Relaxed structures from a DFT study of Hf in place of Al at the 180° domain wall on (11-20) in wurtzite AlN

They can include metastable forms and reference structures, such as a clean host or a free molecule. Learned potentials proposed many of the starting structures, and made any amorphous part.

The defect with the wall at one place (Al119HfN120, charge +1), relaxed in r2SCAN+rVV10:
240
Lattice="9.9454 0 0 0 10.7515 0 -0.0003 2.6871 23.3518" pbc="T T T"
N 2.792 2.966 0.82
Al 4.707 2.978 0.828
N 7.764 2.968 0.823
Al 9.678 2.979 0.834
N 0.306 4.74 0.819
Al 2.221 4.729 0.827
N 5.277 4.741 0.818
Al 7.192 4.73 0.827
N 2.792 8.341 0.818
N 7.764 8.343 0.819
Al 4.707 8.354 0.827
Al 9.679 8.354 0.829
N 0.307 10.115 0.822
Al 2.222 10.104 0.828
N 5.278 10.117 0.819
Al 7.193 10.105 0.828
N 2.804 0.274 2.35
Al 4.694 0.272 2.346
N 7.776 0.275 2.35
Al 9.666 0.272 2.347
Al 2.208 2.059 2.347
Al 7.179 2.059 2.348
Al 4.693 5.648 2.345
Al 9.666 5.648 2.345
N 2.804 5.65 2.348
N 7.776 5.651 2.349
N 0.317 7.432 2.35
Al 2.207 7.435 2.346
N 5.29 7.433 2.349
Al 7.18 7.435 2.346
N 0.318 2.056 2.352
N 5.29 2.057 2.35
N 2.799 2.957 3.899
Al 4.696 2.959 3.898
N 7.772 2.957 3.899
Al 9.669 2.959 3.897
N 0.313 4.749 3.895
Al 2.21 4.748 3.895
N 5.286 4.75 3.897
Al 7.182 4.748 3.896
N 2.799 8.333 3.898
Al 4.696 8.335 3.897
N 7.772 8.333 3.898
Al 9.669 8.335 3.897
N 0.313 10.125 3.899
Al 2.21 10.123 3.897
N 5.286 10.126 3.899
Al 7.182 10.124 3.897
N 0.317 2.056 5.446
Al 2.207 2.058 5.448
N 5.29 2.057 5.447
Al 7.179 2.059 5.448
Al 4.694 5.648 5.446
Al 9.666 5.648 5.442
N 2.804 5.65 5.444
N 7.776 5.651 5.445
N 0.317 7.432 5.446
Al 2.207 7.435 5.448
N 5.29 7.433 5.447
Al 7.179 7.435 5.447
N 2.804 11.025 5.447
Al 4.694 11.023 5.449
N 7.776 11.026 5.447
Al 9.666 11.023 5.448
N 2.792 2.964 6.978
Al 4.707 2.977 6.968
N 7.763 2.967 6.977
Al 9.678 2.977 6.963
N 0.309 4.738 6.966
Al 2.224 4.726 6.962
N 5.275 4.74 6.976
Al 7.19 4.729 6.963
N 2.792 8.341 6.978
N 7.764 8.343 6.976
Al 4.707 8.354 6.968
Al 9.678 8.355 6.965
N 0.306 10.115 6.976
Al 2.221 10.104 6.967
N 5.277 10.117 6.979
Al 7.192 10.105 6.967
Al 2.894 2.038 8.605
Al 7.865 2.04 8.603
N 9.78 2.049 8.6
N 4.808 2.053 8.609
Al 0.408 5.668 8.583
N 2.322 5.654 8.604
Al 5.378 5.667 8.602
N 7.291 5.656 8.601
Al 2.895 7.417 8.606
N 4.808 7.43 8.609
Al 7.864 7.418 8.603
N 9.78 7.428 8.605
Al 0.406 11.039 8.602
N 2.321 11.027 8.609
Al 5.38 11.041 8.607
N 7.294 11.029 8.608
Al 0.423 2.957 10.111
N 2.313 2.962 10.139
Al 5.396 2.96 10.126
N 7.287 2.963 10.138
Al 2.913 4.744 10.117
N 4.799 4.746 10.138
Al 7.88 4.746 10.111
N 9.771 4.743 10.105
Al 0.424 8.336 10.118
N 2.312 8.335 10.142
Al 5.396 8.338 10.126
N 7.287 8.336 10.138
Al 2.911 10.121 10.126
N 4.8 10.121 10.141
Al 7.88 10.122 10.125
N 9.771 10.116 10.134
Al 0.43 5.646 11.617
N 9.777 2.048 11.664
Al 2.912 2.057 11.678
N 4.805 2.063 11.689
Al 7.879 2.053 11.675
N 2.324 5.642 11.692
Al 5.397 5.653 11.671
N 7.289 5.652 11.672
Al 2.911 7.441 11.684
N 4.805 7.44 11.691
Al 7.881 7.442 11.681
N 9.785 7.437 11.697
Al 0.425 11.022 11.666
N 2.321 11.02 11.689
Al 5.393 11.022 11.684
N 7.289 11.02 11.684
N 9.738 4.681 13.118
Al 0.431 2.903 13.204
Al 5.398 2.94 13.239
N 7.29 2.939 13.241
N 2.326 2.961 13.242
Al 2.958 4.734 13.211
Al 7.832 4.724 13.193
N 4.846 4.75 13.243
N 2.326 8.335 13.249
Al 5.398 8.345 13.227
N 7.29 8.346 13.23
Al 0.431 8.393 13.207
Al 2.913 10.137 13.24
N 4.807 10.131 13.245
Al 7.88 10.141 13.234
N 9.779 10.16 13.233
Al 2.913 2.061 14.799
N 4.807 2.062 14.799
Al 7.882 2.059 14.799
N 9.787 2.079 14.799
Hf 0.357 5.647 14.799
N 2.402 5.646 14.799
Al 5.426 5.646 14.799
N 7.376 5.646 14.799
N 4.847 7.442 14.799
Al 2.958 7.474 14.799
Al 7.832 7.495 14.799
N 9.739 7.586 14.799
Al 0.424 11.029 14.799
N 2.32 11.024 14.799
Al 5.398 11.02 14.799
N 7.299 11.02 14.799
N 2.326 8.335 16.348
Al 0.431 2.903 16.392
Al 5.398 2.94 16.358
N 7.29 2.938 16.357
N 2.326 2.96 16.355
Al 2.958 4.734 16.385
Al 7.832 4.724 16.404
N 4.847 4.75 16.354
Al 5.398 8.345 16.369
N 7.291 8.346 16.368
Al 0.431 8.393 16.39
Al 2.914 10.137 16.357
N 4.808 10.131 16.352
Al 7.88 10.141 16.363
N 9.78 10.16 16.365
N 9.738 4.681 16.479
N 4.806 2.062 17.909
N 2.325 5.643 17.905
Al 5.397 5.652 17.928
N 7.289 5.652 17.926
Al 2.912 7.442 17.915
N 4.805 7.44 17.907
Al 7.881 7.443 17.919
N 9.785 7.436 17.901
Al 0.426 11.021 17.934
N 2.321 11.021 17.909
Al 5.393 11.021 17.916
N 7.289 11.02 17.913
Al 2.913 12.81 17.922
Al 7.879 12.806 17.925
N 9.777 12.799 17.933
Al 0.43 5.646 17.982
Al 0.421 2.955 19.482
N 2.318 2.957 19.461
Al 5.394 2.958 19.467
N 7.292 2.958 19.462
Al 2.911 4.746 19.475
Al 7.879 4.748 19.482
N 9.777 4.747 19.495
N 4.805 4.75 19.462
Al 0.422 8.334 19.475
N 2.317 8.331 19.458
Al 5.395 8.335 19.467
N 7.293 8.332 19.462
Al 2.909 10.123 19.467
N 4.805 10.125 19.46
Al 7.878 10.123 19.469
N 9.777 10.119 19.466
Al 0.425 5.649 21.045
N 2.314 5.65 21.013
Al 5.394 5.649 21.026
N 7.283 5.65 21.018
Al 2.91 7.435 21.022
N 4.799 7.433 21.008
Al 7.88 7.434 21.025
N 9.771 7.431 21.012
Al 0.422 11.021 21.026
N 2.312 11.024 21.008
Al 5.395 11.024 21.021
N 7.285 11.025 21.01
Al 2.909 12.808 21.023
N 4.799 12.809 21.009
Al 7.88 12.809 21.025
N 9.77 12.805 21.017
Al 0.407 2.976 22.547
N 2.321 2.965 22.541
Al 5.379 2.977 22.541
N 7.294 2.966 22.542
Al 2.895 4.726 22.544
N 4.808 4.739 22.542
Al 7.865 4.728 22.547
N 2.321 8.341 22.54
N 7.294 8.342 22.541
Al 0.407 8.354 22.543
Al 5.38 8.354 22.54
Al 2.894 10.104 22.54
N 4.808 10.117 22.54
Al 7.865 10.105 22.542
N 9.78 10.115 22.543
N 9.78 4.738 22.553

The defect with the wall at one place (Al119HfN120, charge +1), relaxed in r2SCAN+rVV10:
240
Lattice="9.9454 0 0 0 10.7515 0 -0.0003 2.6871 23.3518" pbc="T T T"
N 2.806 2.966 0.814
Al 4.72 2.978 0.813
N 7.779 2.965 0.815
Al 9.694 2.976 0.808
N 0.32 4.738 0.806
Al 2.235 4.729 0.809
N 5.292 4.742 0.815
Al 7.206 4.727 0.811
N 2.809 8.345 0.807
N 7.778 8.343 0.81
Al 4.722 8.356 0.808
Al 9.692 8.357 0.79
N 0.32 10.116 0.811
Al 2.236 10.106 0.809
N 5.292 10.118 0.815
Al 7.205 10.106 0.812
N 2.813 0.273 2.344
Al 4.704 0.275 2.332
N 7.788 0.272 2.348
Al 9.676 0.274 2.324
N 0.329 2.053 2.34
Al 2.22 2.059 2.331
N 5.301 2.058 2.346
Al 7.189 2.058 2.332
Al 4.704 5.648 2.332
Al 9.677 5.646 2.317
N 2.813 5.652 2.344
N 7.788 5.65 2.345
N 0.329 7.432 2.311
Al 2.22 7.435 2.317
N 5.301 7.435 2.344
Al 7.187 7.432 2.323
Al 9.67 8.335 3.824
N 2.811 2.957 3.891
Al 4.707 2.959 3.889
N 7.779 2.957 3.894
Al 9.675 2.959 3.872
N 0.323 4.737 3.87
Al 2.221 4.742 3.881
Al 7.188 4.746 3.884
N 5.295 4.752 3.895
N 2.811 8.34 3.878
Al 4.703 8.342 3.877
N 7.776 8.33 3.897
N 0.315 10.125 3.902
Al 2.22 10.131 3.887
N 5.295 10.129 3.897
Al 7.189 10.129 3.89
N 0.362 7.37 5.324
N 0.321 2.096 5.439
Al 2.221 2.078 5.44
Al 7.187 2.075 5.446
N 2.81 5.628 5.447
Al 4.702 5.628 5.445
N 7.774 5.649 5.448
Al 9.669 5.591 5.411
Al 2.268 7.412 5.399
N 5.254 7.439 5.449
Al 7.143 7.423 5.417
N 2.81 11.035 5.436
Al 4.703 11.034 5.433
Al 9.669 11.081 5.413
N 5.293 2.068 5.451
N 7.775 11.024 5.455
N 2.801 2.957 7.005
Al 4.702 2.957 7.005
N 7.78 2.961 7.005
Al 9.676 2.966 7.005
Al 2.218 4.748 7.005
Al 7.187 4.749 7.005
N 0.313 4.768 7.005
N 5.293 4.751 7.005
N 2.723 8.334 7.005
Al 4.675 8.335 7.005
N 7.697 8.334 7.005
Hf 9.741 8.335 7.004
N 5.253 10.13 7.005
Al 2.268 10.184 7.005
Al 7.142 10.162 7.005
N 0.362 10.274 7.005
N 0.32 2.096 8.571
Al 2.22 2.077 8.569
N 5.292 2.068 8.558
Al 7.186 2.074 8.563
N 2.809 5.627 8.563
Al 4.702 5.628 8.564
N 7.774 5.649 8.562
Al 9.668 5.591 8.598
Al 2.267 7.412 8.61
N 5.253 7.439 8.56
Al 7.142 7.422 8.592
N 2.81 11.034 8.574
Al 4.702 11.034 8.575
N 7.774 11.024 8.555
Al 9.669 11.081 8.595
N 0.362 7.369 8.684
N 2.81 2.957 10.119
Al 4.706 2.957 10.122
N 7.778 2.957 10.114
Al 9.674 2.958 10.139
N 0.322 4.736 10.138
Al 2.221 4.742 10.131
Al 7.187 4.746 10.128
N 5.294 4.751 10.114
N 2.811 8.341 10.131
Al 4.703 8.341 10.134
N 7.775 8.331 10.111
N 0.314 10.124 10.106
Al 2.219 10.131 10.124
N 5.295 10.128 10.112
Al 7.188 10.13 10.121
Al 9.669 8.334 10.187
N 0.323 2.056 11.672
Al 2.222 2.06 11.674
N 5.295 2.062 11.665
Al 7.191 2.06 11.672
N 2.808 5.647 11.668
Al 4.705 5.646 11.673
N 7.782 5.646 11.667
Al 9.678 5.643 11.687
N 0.323 7.435 11.7
Al 2.221 7.436 11.688
N 5.295 7.438 11.668
Al 7.189 7.434 11.681
N 2.807 11.02 11.668
Al 4.705 11.024 11.673
N 7.782 11.019 11.664
Al 9.678 11.022 11.68
N 2.815 2.961 13.216
Al 4.705 2.96 13.226
N 7.788 2.96 13.214
Al 9.677 2.958 13.232
N 0.329 4.742 13.223
Al 2.219 4.745 13.23
N 5.301 4.746 13.214
Al 7.191 4.745 13.229
N 2.816 8.339 13.223
Al 4.705 8.337 13.232
N 7.786 8.338 13.218
Al 9.675 8.337 13.25
N 0.328 10.119 13.218
Al 2.219 10.123 13.23
N 5.301 10.122 13.214
Al 7.19 10.123 13.228
Al 2.234 2.042 14.747
Al 7.206 2.041 14.746
N 0.32 2.052 14.749
N 5.292 2.053 14.745
N 2.806 5.654 14.748
Al 4.72 5.665 14.747
N 7.778 5.653 14.747
N 5.292 7.428 14.748
Al 7.205 7.415 14.75
N 2.806 11.03 14.747
Al 4.72 11.042 14.746
N 7.778 11.03 14.745
Al 9.693 11.043 14.749
Al 9.693 5.664 14.752
N 0.319 7.426 14.758
Al 2.235 7.416 14.753
Al 0.421 2.978 16.386
N 2.336 2.967 16.377
Al 5.393 2.978 16.384
N 7.308 2.965 16.376
Al 2.908 4.729 16.386
N 4.822 4.74 16.377
Al 7.878 4.728 16.386
N 9.793 4.739 16.38
N 2.336 8.343 16.38
N 7.308 8.341 16.377
Al 0.422 8.354 16.391
Al 5.393 8.354 16.386
Al 2.908 10.105 16.385
N 4.822 10.117 16.375
Al 7.879 10.104 16.384
N 9.794 10.116 16.376
Al 2.92 2.059 17.904
Al 0.434 5.647 17.905
Al 5.406 5.647 17.904
N 7.296 5.65 17.907
N 2.324 5.65 17.907
Al 2.921 7.434 17.905
N 4.81 7.432 17.908
Al 7.892 7.434 17.905
N 9.782 7.431 17.91
Al 0.434 11.024 17.902
N 2.324 11.026 17.906
Al 5.406 11.024 17.903
N 7.296 11.026 17.906
N 4.81 12.808 17.907
Al 7.892 12.81 17.903
N 9.782 12.808 17.907
Al 0.431 2.959 19.454
N 2.328 2.957 19.456
Al 5.404 2.959 19.455
N 7.301 2.957 19.456
Al 2.917 4.748 19.455
N 4.814 4.749 19.456
Al 7.89 4.747 19.455
N 9.787 4.749 19.456
Al 0.431 8.334 19.455
N 2.328 8.333 19.457
Al 5.404 8.334 19.455
N 7.301 8.333 19.456
Al 2.918 10.124 19.453
N 4.814 10.125 19.455
Al 7.89 10.123 19.453
N 9.787 10.125 19.453
Al 0.434 5.647 21.005
N 2.324 5.65 21.005
Al 5.406 5.647 21.006
N 7.296 5.649 21.005
Al 2.92 7.434 21.006
N 4.81 7.432 21.005
Al 7.893 7.433 21.006
N 9.783 7.431 21.003
Al 0.434 11.024 21
N 2.324 11.026 21.003
Al 5.406 11.024 21.004
N 7.295 11.026 21.002
Al 2.92 12.811 21.005
N 4.81 12.808 21.005
Al 7.892 12.81 21.006
N 9.783 12.808 21.004
Al 0.422 2.979 22.522
N 2.336 2.967 22.534
Al 5.393 2.978 22.525
N 7.308 2.965 22.536
Al 2.908 4.729 22.525
N 4.823 4.741 22.537
Al 7.878 4.728 22.525
N 9.793 4.739 22.533
N 2.336 8.343 22.535
N 7.308 8.339 22.536
Al 0.421 8.353 22.521
Al 5.393 8.352 22.525
Al 2.909 10.105 22.521
N 4.824 10.116 22.534
Al 7.876 10.102 22.52
N 9.791 10.114 22.524

The defect with the wall at one place (Al119HfN120, charge +1), relaxed in r2SCAN+rVV10:
240
Lattice="9.9454 0 0 0 10.7515 0 -0.0003 2.6871 23.3518" pbc="T T T"
N 2.795 2.966 0.815
Al 4.71 2.977 0.819
N 7.768 2.966 0.816
Al 9.682 2.977 0.819
N 0.309 4.739 0.816
Al 2.224 4.728 0.82
N 5.281 4.74 0.816
Al 7.196 4.728 0.82
N 2.795 8.341 0.816
N 7.767 8.342 0.817
Al 4.71 8.353 0.82
Al 9.682 8.353 0.82
N 0.309 10.115 0.812
Al 2.224 10.104 0.817
N 5.281 10.115 0.814
Al 7.195 10.104 0.818
N 2.807 0.274 2.343
Al 4.696 0.271 2.336
N 7.779 0.274 2.343
Al 9.668 0.272 2.332
N 0.32 2.056 2.345
Al 2.21 2.058 2.337
N 5.292 2.056 2.346
Al 7.182 2.059 2.338
N 2.806 5.649 2.346
Al 4.696 5.647 2.339
N 7.779 5.649 2.346
Al 9.669 5.646 2.338
N 0.32 7.43 2.344
Al 2.21 7.433 2.338
N 5.292 7.431 2.346
Al 7.182 7.434 2.338
N 2.801 2.956 3.895
Al 4.699 2.958 3.89
N 7.774 2.957 3.895
Al 9.671 2.958 3.887
N 0.315 4.748 3.894
Al 2.212 4.747 3.889
N 5.288 4.749 3.896
Al 7.185 4.748 3.89
N 2.802 8.331 3.895
Al 4.699 8.333 3.89
N 7.774 8.332 3.894
Al 9.671 8.332 3.885
N 0.316 10.123 3.884
Al 2.213 10.122 3.885
N 5.288 10.124 3.893
Al 7.184 10.122 3.885
N 0.319 2.054 5.442
Al 2.209 2.057 5.44
N 5.292 2.057 5.446
Al 7.181 2.06 5.441
N 2.806 5.647 5.444
Al 4.696 5.646 5.442
N 7.778 5.649 5.446
Al 9.668 5.645 5.439
N 0.319 7.429 5.439
Al 2.209 7.431 5.44
N 5.292 7.431 5.444
Al 7.182 7.434 5.441
N 2.808 11.025 5.438
Al 4.696 11.024 5.436
N 7.777 11.026 5.438
Al 9.667 11.023 5.422
N 0.319 10.112 6.941
Al 2.234 10.097 6.95
N 2.79 2.96 6.978
Al 4.705 2.977 6.963
N 7.768 2.965 6.975
Al 9.68 2.977 6.956
N 0.311 4.734 6.97
Al 2.227 4.725 6.961
N 5.276 4.739 6.977
Al 7.191 4.728 6.963
N 2.795 8.335 6.975
Al 4.71 8.35 6.962
N 7.764 8.346 6.974
Al 9.678 8.352 6.95
N 5.272 10.117 6.973
Al 7.187 10.106 6.951
Al 0.409 11.044 8.538
Al 2.895 2.042 8.606
Al 7.864 2.049 8.603
N 4.805 2.055 8.611
N 9.785 2.055 8.616
N 2.325 5.649 8.606
Al 0.412 5.663 8.588
Al 5.379 5.664 8.605
N 7.291 5.652 8.604
Al 2.9 7.41 8.601
N 4.809 7.429 8.607
Al 7.865 7.41 8.595
N 9.781 7.413 8.582
N 2.323 11.024 8.608
Al 5.381 11.049 8.593
N 7.288 11.04 8.591
N 9.728 10.053 10.01
Al 0.431 3.019 10.101
N 2.318 2.961 10.147
Al 5.397 2.971 10.122
N 7.282 2.975 10.129
Al 2.913 4.757 10.134
N 4.8 4.751 10.144
Al 7.88 4.763 10.129
N 9.772 4.779 10.132
Al 0.431 8.282 10.096
N 2.318 8.338 10.139
Al 5.397 8.318 10.133
N 7.283 8.318 10.138
Al 2.955 10.106 10.102
N 4.837 10.122 10.141
Al 7.832 10.097 10.084
Al 2.956 2.096 11.697
N 4.844 2.066 11.695
Al 7.83 2.119 11.697
N 9.736 2.209 11.695
N 2.317 5.647 11.694
Al 5.396 5.645 11.697
N 7.296 5.645 11.695
Al 0.421 5.654 11.696
Al 2.911 7.436 11.696
N 4.805 7.439 11.695
Al 7.88 7.435 11.696
N 9.785 7.457 11.694
Hf 0.354 11.021 11.692
N 2.398 11.02 11.694
Al 5.423 11.022 11.695
N 7.374 11.021 11.694
N 2.324 2.959 13.245
N 4.806 4.755 13.249
N 4.845 10.126 13.25
Al 0.43 3.017 13.286
Al 5.396 2.969 13.266
N 7.289 2.97 13.264
Al 2.912 4.761 13.253
Al 7.878 4.765 13.259
N 9.778 4.784 13.261
Al 0.43 8.279 13.288
N 2.325 8.336 13.251
Al 5.396 8.315 13.254
N 7.289 8.315 13.253
Al 2.956 10.11 13.281
Al 7.83 10.1 13.299
N 9.738 10.058 13.374
Al 2.911 2.065 14.811
N 4.805 2.063 14.803
Al 7.88 2.066 14.814
N 9.785 2.06 14.797
Al 0.425 5.645 14.829
N 2.321 5.644 14.805
Al 5.393 5.645 14.812
N 7.289 5.644 14.809
Al 2.912 7.433 14.817
N 4.805 7.438 14.805
Al 7.879 7.429 14.82
N 9.777 7.423 14.828
N 2.325 11.018 14.801
Al 5.397 11.028 14.824
N 7.289 11.028 14.821
Al 0.43 11.022 14.877
Al 0.422 2.958 16.372
N 2.317 2.955 16.353
Al 5.395 2.959 16.365
N 7.293 2.956 16.357
Al 2.909 4.748 16.364
N 4.805 4.748 16.355
Al 7.878 4.748 16.366
N 9.777 4.743 16.361
Al 0.421 8.33 16.378
N 2.318 8.334 16.356
Al 5.394 8.333 16.364
N 7.292 8.335 16.358
Al 2.911 10.122 16.372
N 4.805 10.125 16.357
Al 7.879 10.124 16.379
N 9.777 10.122 16.389
Al 2.908 2.062 17.915
N 4.804 2.061 17.906
Al 7.878 2.061 17.917
Al 0.42 5.642 17.919
N 2.317 5.644 17.906
Al 5.392 5.645 17.914
N 7.29 5.645 17.908
Al 2.907 7.435 17.916
N 4.804 7.436 17.906
Al 7.878 7.435 17.918
N 9.775 7.433 17.915
Al 0.422 11.021 17.937
N 2.318 11.022 17.91
Al 5.392 11.021 17.918
N 7.288 11.022 17.914
N 9.776 12.81 17.909
Al 0.42 2.958 19.464
N 2.317 2.957 19.457
Al 5.393 2.958 19.462
N 7.289 2.957 19.459
Al 2.906 4.748 19.461
N 4.803 4.749 19.458
Al 7.878 4.748 19.463
N 9.776 4.747 19.461
Al 0.42 8.331 19.467
N 2.317 8.332 19.459
Al 5.392 8.333 19.462
N 7.289 8.332 19.46
Al 2.907 10.122 19.465
N 4.803 10.124 19.46
Al 7.878 10.123 19.468
N 9.775 10.122 19.47
Al 0.423 5.646 21.017
N 2.313 5.649 21.006
Al 5.395 5.647 21.015
N 7.285 5.649 21.007
Al 2.909 7.433 21.016
N 4.799 7.432 21.007
Al 7.881 7.433 21.017
N 9.771 7.43 21.01
Al 0.423 11.023 21.022
N 2.313 11.025 21.008
Al 5.395 11.023 21.017
N 7.284 11.025 21.01
Al 2.909 12.809 21.014
N 4.799 12.807 21.006
Al 7.881 12.809 21.016
N 9.771 12.807 21.007
Al 0.409 2.977 22.532
N 2.324 2.965 22.536
Al 5.381 2.977 22.533
N 7.296 2.966 22.537
Al 2.896 4.728 22.533
N 4.81 4.739 22.537
Al 7.867 4.728 22.534
N 9.782 4.739 22.538
N 2.324 8.341 22.538
N 7.296 8.341 22.538
Al 0.409 8.352 22.535
Al 5.381 8.352 22.534
Al 2.896 10.103 22.534
N 4.81 10.115 22.538
Al 7.867 10.103 22.535
N 9.782 10.114 22.541

The defect with the wall at one place (Al119HfN120, charge +1), relaxed in r2SCAN+rVV10:
240
Lattice="9.9454 0 0 0 10.7515 0 -0.0003 2.6871 23.3518" pbc="T T T"
N 2.795 2.966 0.816
Al 4.71 2.978 0.819
N 7.768 2.966 0.815
Al 9.682 2.977 0.819
N 0.309 4.739 0.816
Al 2.224 4.728 0.82
N 5.281 4.74 0.816
Al 7.196 4.728 0.819
N 2.795 8.341 0.816
N 7.768 8.342 0.816
Al 4.71 8.353 0.819
Al 9.682 8.353 0.82
N 0.309 10.115 0.812
Al 2.224 10.104 0.818
N 5.281 10.116 0.814
Al 7.195 10.104 0.817
N 2.806 0.274 2.345
Al 4.696 0.272 2.335
N 7.779 0.274 2.342
Al 9.669 0.272 2.331
N 0.32 2.056 2.345
Al 2.21 2.058 2.338
N 5.292 2.057 2.346
Al 7.182 2.059 2.336
N 2.806 5.649 2.346
Al 4.696 5.647 2.338
N 7.779 5.649 2.345
Al 9.669 5.647 2.337
N 0.32 7.431 2.344
Al 2.21 7.433 2.337
N 5.293 7.432 2.345
Al 7.182 7.434 2.337
N 2.802 2.957 3.895
Al 4.699 2.958 3.891
N 7.774 2.958 3.892
Al 9.671 2.958 3.89
N 0.316 4.747 3.893
Al 2.213 4.748 3.892
N 5.288 4.749 3.894
Al 7.185 4.749 3.89
N 2.803 8.332 3.894
Al 4.699 8.333 3.891
N 7.775 8.333 3.893
Al 9.672 8.332 3.887
N 0.317 10.122 3.884
Al 2.214 10.123 3.889
N 5.288 10.124 3.891
Al 7.184 10.124 3.885
N 0.314 2.059 5.445
Al 2.212 2.059 5.436
N 5.287 2.061 5.447
Al 7.184 2.062 5.433
N 2.801 5.643 5.448
Al 4.699 5.645 5.437
N 7.775 5.645 5.444
Al 9.672 5.643 5.434
N 0.315 7.434 5.441
Al 2.212 7.435 5.435
N 5.289 7.436 5.445
Al 7.186 7.435 5.434
N 2.801 11.021 5.445
Al 4.696 11.023 5.431
N 7.775 11.022 5.437
Al 9.672 11.021 5.417
N 2.8 2.955 6.999
Al 4.69 2.962 6.99
N 7.779 2.963 6.99
Al 9.668 2.959 6.988
N 0.319 4.739 6.992
Al 2.21 4.743 6.994
N 5.29 4.744 6.994
Al 7.179 4.747 6.987
N 2.806 8.338 6.992
Al 4.695 8.334 6.988
N 7.778 8.34 6.995
Al 9.67 8.334 6.983
N 0.321 10.121 6.971
Al 2.213 10.122 6.991
N 5.287 10.12 6.987
Al 7.171 10.12 6.971
Al 9.644 11.046 8.448
N 0.305 2.047 8.539
Al 2.231 2.032 8.52
N 5.272 2.063 8.528
Al 7.183 2.058 8.506
N 2.796 5.646 8.528
Al 4.709 5.662 8.515
N 7.763 5.655 8.519
Al 9.676 5.668 8.497
N 0.322 7.415 8.502
Al 2.236 7.409 8.505
N 5.272 7.429 8.525
Al 7.187 7.412 8.507
N 2.807 11.02 8.535
Al 4.727 11.047 8.505
N 7.739 11.041 8.506
N 9.737 10.039 10.037
Al 0.416 3.041 10.129
N 7.292 2.983 10.145
Al 0.412 8.292 10.132
Al 2.957 10.078 10.141
Al 7.807 10.085 10.108
N 2.327 2.966 10.165
Al 5.383 2.993 10.152
Al 2.899 4.74 10.165
N 4.81 4.75 10.165
Al 7.866 4.749 10.157
N 9.784 4.782 10.151
N 2.328 8.337 10.16
Al 5.385 8.332 10.164
N 7.293 8.32 10.16
N 4.862 10.119 10.155
Al 2.959 2.094 11.691
N 4.84 2.063 11.696
Al 7.832 2.119 11.691
N 9.731 2.209 11.695
N 2.312 5.649 11.699
Al 5.398 5.647 11.694
N 7.291 5.649 11.698
Al 0.424 5.655 11.696
Al 2.912 7.431 11.694
N 4.8 7.434 11.699
Al 7.882 7.433 11.694
N 9.779 7.448 11.702
Hf 0.361 11.026 11.685
N 2.402 11.02 11.694
Al 5.428 11.025 11.692
N 7.367 11.027 11.694
N 2.324 2.956 13.244
N 4.806 4.755 13.25
N 4.845 10.126 13.249
Al 0.429 3.017 13.287
Al 5.396 2.969 13.268
N 7.288 2.969 13.263
Al 2.912 4.759 13.256
Al 7.878 4.764 13.261
N 9.777 4.783 13.262
Al 0.43 8.28 13.291
N 2.325 8.334 13.252
Al 5.397 8.316 13.257
N 7.289 8.315 13.254
Al 2.957 10.107 13.284
Al 7.832 10.1 13.298
N 9.739 10.06 13.368
Al 2.911 2.064 14.811
N 4.804 2.063 14.803
Al 7.88 2.066 14.813
N 9.784 2.059 14.796
Al 0.424 5.645 14.83
N 2.32 5.644 14.806
Al 5.392 5.644 14.813
N 7.288 5.645 14.81
Al 2.912 7.432 14.818
N 4.805 7.437 14.806
Al 7.878 7.43 14.821
N 9.776 7.423 14.829
N 2.324 11.017 14.801
Al 5.397 11.027 14.824
N 7.29 11.027 14.82
Al 0.43 11.021 14.874
Al 0.421 2.957 16.372
N 2.317 2.955 16.353
Al 5.394 2.958 16.365
N 7.293 2.956 16.357
Al 2.909 4.747 16.365
N 4.804 4.747 16.356
Al 7.878 4.748 16.366
N 9.776 4.742 16.362
Al 0.421 8.33 16.379
N 2.318 8.333 16.357
Al 5.394 8.332 16.365
N 7.292 8.335 16.358
Al 2.911 10.121 16.372
N 4.805 10.125 16.357
Al 7.879 10.124 16.378
N 9.777 10.122 16.388
Al 2.907 2.061 17.915
N 4.804 2.06 17.906
Al 0.419 5.642 17.919
N 2.317 5.644 17.907
Al 5.392 5.644 17.914
N 7.289 5.645 17.908
Al 2.907 7.435 17.916
N 4.804 7.436 17.907
Al 7.878 7.435 17.918
N 9.775 7.432 17.915
Al 0.422 11.021 17.936
N 2.318 11.022 17.91
Al 5.392 11.021 17.918
N 7.288 11.022 17.914
Al 7.878 12.812 17.917
N 9.776 12.809 17.91
Al 0.42 2.958 19.464
N 2.317 2.956 19.458
Al 5.392 2.958 19.462
N 7.289 2.957 19.459
Al 2.906 4.748 19.462
N 4.803 4.748 19.458
Al 7.878 4.748 19.463
N 9.775 4.747 19.461
Al 0.419 8.331 19.468
N 2.317 8.332 19.459
Al 5.392 8.332 19.462
N 7.289 8.332 19.46
Al 2.907 10.122 19.465
N 4.803 10.124 19.46
Al 7.878 10.123 19.468
N 9.775 10.122 19.47
Al 0.422 5.646 21.017
N 2.312 5.648 21.007
Al 5.395 5.647 21.015
N 7.285 5.649 21.007
Al 2.909 7.433 21.016
N 4.799 7.431 21.007
Al 7.881 7.433 21.017
N 9.771 7.43 21.011
Al 0.423 11.023 21.022
N 2.313 11.025 21.008
Al 5.395 11.023 21.016
N 7.284 11.025 21.01
Al 2.909 12.809 21.015
N 4.799 12.807 21.006
Al 7.881 12.809 21.016
N 9.771 12.807 21.007
Al 0.409 2.977 22.533
N 2.324 2.965 22.537
Al 5.381 2.977 22.532
N 7.296 2.966 22.537
Al 2.895 4.728 22.533
N 4.81 4.739 22.537
Al 7.868 4.728 22.533
N 9.782 4.739 22.538
N 2.324 8.341 22.538
N 7.296 8.341 22.538
Al 0.409 8.352 22.535
Al 5.381 8.352 22.534
Al 2.896 10.103 22.534
N 4.81 10.115 22.538
Al 7.867 10.103 22.535
N 9.782 10.114 22.541
